Relaxed crystal structures

KNa3H4 (Pm-3m), relaxed in r2SCAN:
{"group": "Pm-3m", "cell": {"a": 5.079}, "sites": [["K", "1a", 0, 0, 0], ["Na", "3c", 0, 0.5, 0.5], ["H", "1b", 0.5, 0.5, 0.5], ["H", "3d", 0.5, 0, 0]]}

Cs4AgH3 (Pm-3m), relaxed in r2SCAN:
{"group": "Pm-3m", "cell": {"a": 6.849}, "sites": [["Ag", "1a", 0, 0, 0], ["H", "3c", 0, 0.5, 0.5], ["Cs", "1b", 0.5, 0.5, 0.5], ["Cs", "3d", 0.5, 0, 0]]}

KAgH2 (I4/mcm), relaxed in r2SCAN:
{"group": "I4/mcm", "cell": {"a": 6.278, "c": 6.95}, "sites": [["K", "4a", 0, 0, 0.25], ["Ag", "4d", 0, 0.5, 0], ["H", "8h", 0.1915, 0.6915, 0]]}

K2AgH3 (Cmce), relaxed in r2SCAN:
{"group": "Cmce", "cell": {"a": 5.855, "b": 11.462, "c": 13.269}, "sites": [["K", "8f", 0, 0.0559, 0.1512], ["K", "8f", 0, 0.3531, 0.0752], ["Ag", "8f", 0, 0.7469, 0.1652], ["H", "8e", 0.25, 0.783, 0.25], ["H", "8f", 0, 0.5902, 0.1342], ["H", "8f", 0, 0.8448, 0.0555]]}

Na2AgH3 (Cmc21), relaxed in r2SCAN:
{"group": "Cmc2_1", "cell": {"a": 10.509, "b": 5.978, "c": 5.449}, "sites": [["Na", "8b", 0.1529, 0.3019, 0], ["Ag", "4a", 0, 0.1778, 0.4893], ["H", "8b", 0.1475, 0.3243, 0.4327], ["H", "4a", 0, 0.0908, 0.8153]]}

CsAgH2 (I-42d), relaxed in HSE06:
{"group": "I-42d", "cell": {"a": 6.086, "c": 8.589}, "sites": [["Ag", "4a", 0, 0, 0], ["Cs", "4b", 0, 0, 0.5], ["H", "8d", 0.0207, 0.25, 0.125]]}

CsAgH2 (I-42d), relaxed in r2SCAN:
{"group": "I-42d", "cell": {"a": 6.052, "c": 8.541}, "sites": [["Ag", "4a", 0, 0, 0], ["Cs", "4b", 0, 0, 0.5], ["H", "8d", 0.02, 0.25, 0.125]]}

KAgH2 (I-42d), relaxed in HSE06:
{"group": "I-42d", "cell": {"a": 5.712, "c": 8.022}, "sites": [["Ag", "4a", 0, 0, 0], ["K", "4b", 0, 0, 0.5], ["H", "8d", 0.1167, 0.25, 0.125]]}

CsRbAg2H4 (I-4), relaxed in r2SCAN:
{"group": "I-4", "cell": {"a": 5.974, "c": 8.321}, "sites": [["Ag", "2a", 0, 0, 0], ["Ag", "2c", 0, 0.5, 0.25], ["Cs", "2b", 0, 0, 0.5], ["Rb", "2d", 0, 0.5, 0.75], ["H", "8g", 0.0598, 0.2476, 0.1268]]}

Cs2LiAgH4 (F-43m), relaxed in HSE06:
{"group": "F-43m", "cell": {"a": 8.531}, "sites": [["Ag", "4a", 0, 0, 0], ["Li", "4c", 0.25, 0.25, 0.25], ["Cs", "4b", 0.5, 0.5, 0.5], ["Cs", "4d", 0.75, 0.75, 0.75], ["H", "16e", 0.1246, 0.1246, 0.1246]]}

Cs2AgH3 (C2/m), relaxed in r2SCAN:
{"group": "C2/m", "cell": {"a": 11.587, "b": 6.924, "c": 8.016, "beta": 103.86}, "sites": [["Cs", "2a", 0, 0, 0], ["Cs", "2c", 0, 0, 0.5], ["Cs", "4i", 0.1645, 0.5, 0.7338], ["Ag", "4i", 0.1666, 0.5, 0.2489], ["H", "8j", 0.1017, 0.2821, 0.3004], ["H", "4i", 0.2903, 0.5, 0.1559]]}

Cs2AgH3 (P21/c), relaxed in r2SCAN:
{"group": "P2_1/c", "cell": {"a": 12.385, "b": 9.269, "c": 12.885, "beta": 119.17}, "sites": [["Cs", "4e", 0.0226, 0.0363, 0.3057], ["Cs", "4e", 0.1747, 0.6314, 0.5848], ["Cs", "4e", 0.3345, 0.1733, 0.9071], ["Cs", "4e", 0.466, 0.5194, 0.1867], ["Ag", "4e", 0.1627, 0.2278, 0.08], ["Ag", "4e", 0.326, 0.749, 0.4049], ["H", "4e", 0.0632, 0.2447, 0.6392], ["H", "4e", 0.0859, 0.1631, 0.9257], ["H", "4e", 0.274, 0.6298, 0.2814], ["H", "4e", 0.3119, 0.5599, 0.8917], ["H", "4e", 0.3253, 0.2344, 0.1477], ["H", "4e", 0.3987, 0.668, 0.5514]]}

Rb2AgH3 (P21/c), relaxed in r2SCAN:
{"group": "P2_1/c", "cell": {"a": 11.617, "b": 8.824, "c": 12.328, "beta": 118.25}, "sites": [["Rb", "4e", 0.0207, 0.0467, 0.3019], ["Rb", "4e", 0.1735, 0.6362, 0.5817], ["Rb", "4e", 0.3318, 0.1664, 0.9043], ["Rb", "4e", 0.4656, 0.5222, 0.1843], ["Ag", "4e", 0.1644, 0.2316, 0.0821], ["Ag", "4e", 0.3241, 0.7558, 0.4003], ["H", "4e", 0.0538, 0.2327, 0.6381], ["H", "4e", 0.0851, 0.1537, 0.9241], ["H", "4e", 0.27, 0.63, 0.2727], ["H", "4e", 0.3086, 0.544, 0.8872], ["H", "4e", 0.3358, 0.2352, 0.1497], ["H", "4e", 0.4005, 0.6687, 0.5512]]}

CsAgH2 (I4/mcm), relaxed in r2SCAN:
{"group": "I4/mcm", "cell": {"a": 6.752, "c": 8.145}, "sites": [["Cs", "4a", 0, 0, 0.25], ["Ag", "4d", 0, 0.5, 0], ["H", "8h", 0.1767, 0.6767, 0]]}

CsAgH2 (R-3c), relaxed in r2SCAN:
{"group": "R-3c", "cell": {"a": 15.2, "c": 8.53}, "sites": [["Cs", "18e", 0.4465, 0, 0.25], ["Ag", "18e", 0.1085, 0, 0.25], ["H", "18e", 0.2261, 0, 0.25], ["H", "18e", 0.8688, 0, 0.25]]}
